Relaxed structures: Fd-3m C(100) on P4/nmm Bi2OS2(001)

5 cells of C(100) on 2 of Bi2OS2(001), with [031] along [110]; the film is strained by −0.7% and −0.7% in the plane and +0.2% along its normal. The learned potential PET-MAD placed the film on the substrate, for up to three pairs of terminations. DFT then relaxed up to 6 Å on each side of the interface, with the rest of the substrate held and the rest of the film rigid, and the same atoms of each slab alone.

The interface (Bi16C80H10O8S16), relaxed in r2SCAN+rVV10:
130
Lattice="3.9508 3.9508 0 -3.9508 3.9508 0 0 0 56" pbc="T T F"
S 0.004 1.98 7.551
S 0.004 5.93 7.551
Bi -1.984 3.952 7.895
Bi 1.967 3.952 7.895
S -1.975 3.952 10.38
S 1.976 3.952 10.38
Bi 0 1.975 11.715
Bi 0 5.926 11.715
O 0 0 12.97
O -1.975 1.975 12.97
O 1.975 1.975 12.97
O 0 3.951 12.97
Bi -1.975 3.951 14.225
Bi 1.975 3.951 14.225
S 0 1.975 15.576
S 0 5.926 15.576
Bi 0 1.975 18.08
Bi 0 5.926 18.08
S -1.975 3.951 18.441
S 1.975 3.951 18.441
S 0 1.975 21.419
S 0 5.926 21.419
Bi -1.975 3.951 21.78
Bi 1.975 3.951 21.78
S -1.975 3.951 24.283
S 1.975 3.951 24.283
Bi 0 1.975 25.635
Bi 0 5.926 25.635
O 0 0 26.89
O -1.975 1.975 26.89
O 1.975 1.975 26.89
O 0 3.951 26.89
Bi -1.975 3.951 28.145
Bi 1.975 3.951 28.145
S -0.061 5.865 29.606
S 0.023 2.058 29.67
Bi 0.222 4.031 31.524
Bi -0.61 0.629 32.343
S -2.563 2.618 32.43
S -1.614 5.604 33.023
C 2.819 3.07 34.137
C -2.516 2.856 34.22
C 0.321 3.477 34.228
C -0.165 1.968 34.297
C -1.998 4.431 34.363
C 1.64 3.468 35.016
C 0.086 6.741 35.008
C 0.859 1.179 35.146
C -1.472 2.05 35.056
C -0.706 4.238 35.11
C 2.033 4.733 35.882
C -0.274 5.492 35.915
C 1.314 2.333 36.018
C -3.54 3.952 35.996
C -1.107 3.14 36.068
C 0.878 5.111 36.828
C 0.094 2.734 36.903
C -2.311 3.536 36.895
C 3.204 4.329 36.852
C -1.47 5.895 36.865
C -0.322 1.552 37.768
C 2.844 3.136 37.756
C 0.483 3.929 37.759
C -1.893 4.718 37.769
C 1.258 6.294 37.757
C 0.869 1.16 38.653
C -1.501 1.95 38.653
C 1.659 3.53 38.653
C -0.711 4.32 38.653
C 0.079 6.691 38.653
C 1.264 2.345 39.544
C -1.106 3.135 39.544
C -3.477 3.925 39.544
C 2.054 4.715 39.544
C -0.316 5.506 39.544
C 0.079 2.74 40.435
C -2.292 3.53 40.435
C 3.24 4.32 40.435
C 0.869 5.111 40.435
C -1.501 5.901 40.435
C -0.316 1.555 41.327
C 2.845 3.135 41.327
C 0.474 3.925 41.327
C -1.897 4.715 41.327
C 1.264 6.296 41.327
C 0.869 1.16 42.219
C -1.501 1.95 42.219
C 1.659 3.53 42.219
C -0.711 4.32 42.219
C 0.079 6.691 42.219
C 1.264 2.345 43.11
C -1.106 3.135 43.11
C -3.477 3.925 43.11
C 2.054 4.715 43.11
C -0.316 5.506 43.11
C 0.079 2.74 43.997
C -2.292 3.53 43.997
C 3.24 4.32 43.997
C 0.869 5.11 43.997
C -1.502 5.9 43.997
C -0.316 1.554 44.887
C 2.845 3.135 44.887
C 0.475 3.925 44.887
C -1.896 4.715 44.887
C 1.265 6.296 44.887
C 0.869 1.157 45.771
C -1.502 1.947 45.771
C 1.659 3.528 45.771
C -0.711 4.318 45.771
C 0.079 6.688 45.771
C 1.264 2.34 46.673
C -1.106 3.131 46.673
C -3.477 3.921 46.673
C 2.054 4.711 46.673
C -0.316 5.501 46.673
C 0.127 2.88 47.508
C -2.243 3.67 47.508
C 3.288 4.46 47.508
C 0.918 5.25 47.508
C -1.453 6.041 47.508
H -0.347 1.466 47.755
H 2.814 3.047 47.755
H 0.443 3.837 47.755
H -1.927 4.627 47.755
H 1.233 6.207 47.755
H 0.009 2.512 48.529
H -2.361 3.303 48.529
H 3.17 4.093 48.529
H 0.8 4.883 48.529
H -1.571 5.673 48.529

The strained slab of Fd-3m C(100) alone (C80H10), relaxed in r2SCAN+rVV10:
90
Lattice="3.9508 3.9508 0 -3.9508 3.9508 0 0 0 28" pbc="T T F"
C 2.901 3.261 6.806
C -0.107 2.054 7.003
C -2.499 2.878 7.009
C 0.337 3.358 6.997
C -2.056 4.185 6.995
C 1.709 3.436 7.64
C 0.069 6.725 7.622
C 0.895 1.148 7.687
C -1.454 2.025 7.685
C -0.708 4.213 7.68
C 2.07 4.721 8.515
C -0.28 5.47 8.508
C 1.37 2.284 8.634
C -3.528 3.959 8.628
C -1.08 3.119 8.721
C 0.891 5.09 9.431
C 0.129 2.707 9.529
C -2.291 3.524 9.526
C 3.225 4.317 9.487
C -1.437 5.864 9.49
C -0.294 1.535 10.398
C 2.87 3.116 10.381
C 0.511 3.907 10.378
C -1.868 4.697 10.397
C 1.277 6.274 10.376
C 0.894 1.14 11.277
C -1.476 1.93 11.277
C 1.684 3.51 11.277
C -0.686 4.301 11.277
C 0.104 6.671 11.277
C 1.289 2.325 12.168
C -1.081 3.115 12.168
C -3.452 3.905 12.168
C 2.079 4.696 12.168
C -0.291 5.486 12.168
C 0.104 2.72 13.06
C -2.266 3.51 13.06
C 3.265 4.301 13.06
C 0.894 5.091 13.06
C -1.476 5.881 13.06
C -0.291 1.535 13.951
C 2.87 3.115 13.951
C 0.499 3.905 13.951
C -1.871 4.696 13.951
C 1.289 6.276 13.951
C 0.894 1.14 14.843
C -1.476 1.93 14.843
C 1.684 3.51 14.843
C -0.686 4.301 14.843
C 0.104 6.671 14.843
C 1.289 2.325 15.734
C -1.081 3.115 15.734
C -3.452 3.905 15.734
C 2.079 4.696 15.734
C -0.291 5.486 15.734
C 0.104 2.72 16.622
C -2.267 3.51 16.622
C 3.265 4.3 16.622
C 0.894 5.09 16.622
C -1.476 5.88 16.622
C -0.29 1.535 17.512
C 2.87 3.115 17.512
C 0.5 3.905 17.512
C -1.871 4.695 17.512
C 1.29 6.276 17.512
C 0.894 1.137 18.396
C -1.477 1.927 18.396
C 1.684 3.508 18.396
C -0.686 4.298 18.396
C 0.104 6.668 18.396
C 1.289 2.32 19.297
C -1.081 3.111 19.297
C -3.452 3.901 19.297
C 2.079 4.691 19.297
C -0.291 5.481 19.297
C 0.152 2.86 20.133
C -2.218 3.65 20.133
C 3.313 4.44 20.133
C 0.943 5.231 20.133
C -1.428 6.021 20.133
H -0.322 1.447 20.38
H 2.839 3.027 20.38
H 0.468 3.817 20.38
H -1.902 4.607 20.38
H 1.259 6.188 20.38
H 0.035 2.493 21.153
H -2.336 3.283 21.153
H 3.195 4.073 21.153
H 0.825 4.863 21.153
H -1.546 5.653 21.153
